Relaxed structures: Pbam Pb3O4(100) on F-43m InP(110)

2 cells of Pb3O4(100) on 3 of InP(110), with [001] along [1-1-2]; the film is strained by +4.8% and +3.1% in the plane and −2.2% along its normal. The learned potential PET-MAD placed the film on the substrate, for up to three pairs of terminations. DFT then relaxed up to 6 Å on each side of the interface, with the rest of the substrate held and the rest of the film rigid, and the same atoms of each slab alone.

The interface (33 In, 56 O, 33 P and 42 Pb atoms), relaxed in r2SCAN+rVV10:
164
Lattice="4.162 5.886 0 -8.3241 5.886 0 0 0 60.48" pbc="T T F"
P -2.083 4.235 7.782
P 2.079 4.235 7.782
P -2.083 10.121 7.782
In -4.165 5.468 8.443
In -0.003 5.468 8.443
In -4.165 11.354 8.443
In -2.078 2.93 10.003
In -6.24 8.816 10.003
In -2.078 8.816 10.003
P 0.002 1.466 10.103
P -4.16 7.352 10.103
P 0.002 7.352 10.103
P -2.08 4.383 12.136
P 2.082 4.383 12.136
P -2.08 10.269 12.136
In -4.16 5.865 12.196
In 0.002 5.865 12.196
In -4.16 11.752 12.196
P 0 1.472 14.243
In -2.081 2.943 14.243
In 2.081 2.943 14.243
P -4.162 7.357 14.243
P 0 7.357 14.243
In -2.081 8.829 14.243
In 0 0 16.324
P -6.243 4.414 16.324
P -2.081 4.415 16.324
P 2.081 4.415 16.324
In -4.162 5.886 16.324
In 0 5.886 16.324
P 0 1.472 18.405
In -2.081 2.943 18.405
In 2.081 2.943 18.405
P -4.162 7.357 18.405
P 0 7.357 18.405
In -2.081 8.829 18.405
In 0 0 20.486
P -6.243 4.414 20.486
P -2.081 4.415 20.486
P 2.081 4.415 20.486
In -4.162 5.886 20.486
In 0 5.886 20.486
P 0 1.472 22.567
In -2.081 2.943 22.567
In 2.081 2.943 22.567
P -4.162 7.357 22.567
P 0 7.357 22.567
In -2.081 8.829 22.567
P -2.097 4.418 24.642
In -4.172 5.888 24.635
In -4.173 11.751 24.613
P 2.066 4.399 24.668
In -0.008 5.891 24.668
P -2.083 10.291 24.655
P -0.029 1.534 26.646
In -2.151 2.939 26.71
P -4.17 7.364 26.697
In 2.087 2.974 26.808
P -0.031 7.323 26.789
In -2.092 8.831 26.752
In -4.304 11.53 28.391
P -2.05 4.328 28.826
P -6.264 4.489 28.822
In 0.099 5.708 28.764
In -4.098 5.912 28.765
P 2.114 4.199 29.034
O -1.959 3.428 30.142
O -2.263 9.578 30.164
O -4.056 6.905 30.565
O -0.122 6.203 30.8
Pb -5.768 7.919 31.694
Pb -4.168 4.51 31.782
Pb -2.162 7.539 31.773
Pb -3.705 10.978 31.906
Pb -0.527 4.198 31.956
Pb 1.525 7.085 32.092
O -4.003 8.934 32.728
O -2.248 5.327 32.817
O -5.86 5.704 32.834
O 0.08 8.421 33.008
O 3.89 5.684 34.037
O 0.67 5.758 33.991
O 1.799 2.695 34.069
O -1.479 2.877 34.221
Pb -4.7 7.38 34.977
Pb -2.564 10.292 35.048
Pb 2.152 4.683 35.14
Pb -1.434 5.036 35.133
Pb 0.073 1.761 35.162
Pb 0.642 8.023 35.228
O -6.663 6.532 36.077
O -4.582 9.475 36.077
O 0.38 3.742 36.2
O 2.461 6.685 36.2
O -3.78 6.675 37.345
O -1.699 9.618 37.345
O -2.502 3.588 37.469
O -0.421 6.531 37.469
Pb -4.094 4.7 38.436
Pb -2.013 7.643 38.436
Pb -5.605 7.968 38.378
Pb -3.524 10.911 38.378
Pb -0.502 4.376 38.505
Pb 1.579 7.319 38.505
O -5.679 5.81 39.41
O -3.598 8.753 39.41
O -2.325 5.664 39.532
O -0.244 8.607 39.532
O 1.838 2.723 40.679
O 3.919 5.666 40.679
O -1.516 2.873 40.795
O 0.565 5.816 40.795
Pb -4.66 7.319 41.7
Pb -2.579 10.262 41.7
Pb 0.068 1.758 41.771
Pb 2.149 4.701 41.771
Pb -1.441 5.032 41.827
Pb 0.64 7.975 41.827
O -6.663 6.532 42.736
O -4.582 9.475 42.736
O 0.38 3.742 42.859
O 2.461 6.685 42.859
O -3.78 6.675 44.004
O -1.699 9.618 44.004
O -2.502 3.588 44.128
O -0.421 6.531 44.128
Pb -5.605 7.968 45.037
Pb -3.524 10.911 45.037
Pb -4.094 4.7 45.095
Pb -2.013 7.643 45.095
Pb -0.502 4.376 45.164
Pb 1.579 7.319 45.164
O -5.679 5.81 46.068
O -3.598 8.753 46.068
O -2.325 5.664 46.19
O -0.244 8.607 46.19
O 1.838 2.723 47.338
O 3.919 5.666 47.338
O -1.516 2.873 47.454
O 0.565 5.816 47.454
Pb 0.078 1.756 48.431
Pb 2.159 4.699 48.431
Pb -4.663 7.317 48.389
Pb -2.581 10.26 48.389
Pb -1.44 5.029 48.456
Pb 0.642 7.972 48.456
O -6.677 6.532 49.405
O -4.596 9.476 49.405
O 0.372 3.751 49.516
O 2.453 6.694 49.516
O -3.765 6.672 50.645
O -1.684 9.615 50.645
O -2.375 3.483 50.761
O -0.294 6.426 50.761
Pb -0.452 4.329 51.738
Pb 1.629 7.272 51.738
Pb -3.981 4.616 51.789
Pb -1.9 7.559 51.789
Pb -5.38 7.81 51.795
Pb -3.299 10.753 51.795
O -2.194 5.56 52.668
O -5.55 5.725 52.677
O -0.113 8.503 52.668
O -3.469 8.668 52.677

The strained slab of Pbam Pb3O4(100) alone (56 O and 42 Pb atoms), relaxed in r2SCAN+rVV10:
98
Lattice="4.162 5.886 0 -8.3241 5.886 0 0 0 35.84" pbc="T T F"
O -2.664 3.7 7.018
O -0.582 6.643 7.018
O -3.916 6.795 7.036
O -1.835 9.738 7.036
Pb -0.75 4.556 7.909
Pb -4.218 4.801 7.929
Pb 1.331 7.499 7.909
Pb -2.137 7.744 7.928
Pb -5.65 8.022 7.934
Pb -3.569 10.964 7.934
O -5.823 5.937 8.937
O -3.742 8.88 8.936
O -2.353 5.686 9.064
O -0.271 8.629 9.064
O 1.831 2.726 10.187
O 3.913 5.67 10.187
O -1.527 2.886 10.293
O 0.554 5.828 10.293
Pb -4.693 7.341 11.224
Pb -2.612 10.284 11.224
Pb 0.046 1.776 11.259
Pb 2.127 4.719 11.259
Pb -1.446 5.033 11.325
Pb 0.635 7.976 11.325
O -6.684 6.545 12.231
O -4.603 9.488 12.231
O 0.36 3.755 12.354
O 2.441 6.698 12.354
O -3.8 6.688 13.499
O -1.719 9.631 13.499
O -2.522 3.601 13.623
O -0.441 6.544 13.623
Pb -5.625 7.981 14.532
Pb -3.544 10.925 14.532
Pb -4.114 4.713 14.591
Pb -2.033 7.656 14.591
Pb -0.522 4.389 14.659
Pb 1.559 7.332 14.659
O -5.699 5.823 15.563
O -3.618 8.766 15.563
O -2.346 5.678 15.685
O -0.265 8.621 15.685
O 1.818 2.736 16.833
O 3.899 5.679 16.833
O -1.536 2.886 16.949
O 0.545 5.829 16.949
Pb 0.048 1.771 17.925
Pb 2.129 4.714 17.925
Pb -4.68 7.332 17.854
Pb -2.599 10.275 17.854
Pb -1.461 5.045 17.981
Pb 0.62 7.988 17.981
O -6.684 6.545 18.89
O -4.603 9.488 18.89
O 0.36 3.755 19.013
O 2.441 6.698 19.013
O -3.8 6.688 20.158
O -1.719 9.631 20.158
O -2.522 3.601 20.282
O -0.441 6.544 20.282
Pb -4.114 4.713 21.249
Pb -2.033 7.656 21.249
Pb -5.625 7.981 21.191
Pb -3.544 10.925 21.191
Pb -0.522 4.389 21.318
Pb 1.559 7.332 21.318
O -5.699 5.823 22.223
O -3.618 8.766 22.223
O -2.346 5.678 22.344
O -0.265 8.621 22.344
O 1.818 2.736 23.492
O 3.899 5.679 23.492
O -1.536 2.886 23.608
O 0.545 5.829 23.608
Pb -4.683 7.33 24.543
Pb -2.602 10.273 24.543
Pb 0.058 1.769 24.585
Pb 2.139 4.712 24.585
Pb -1.46 5.042 24.61
Pb 0.621 7.985 24.61
O -6.698 6.546 25.559
O -4.617 9.489 25.559
O 0.352 3.764 25.67
O 2.432 6.707 25.67
O -3.785 6.685 26.799
O -1.704 9.628 26.799
O -2.396 3.496 26.915
O -0.315 6.439 26.915
Pb -0.472 4.343 27.892
Pb -4.001 4.629 27.943
Pb 1.609 7.285 27.892
Pb -1.92 7.572 27.943
Pb -5.401 7.823 27.949
Pb -3.32 10.766 27.949
O -2.214 5.573 28.822
O -5.57 5.738 28.831
O -0.133 8.516 28.822
O -3.489 8.681 28.831
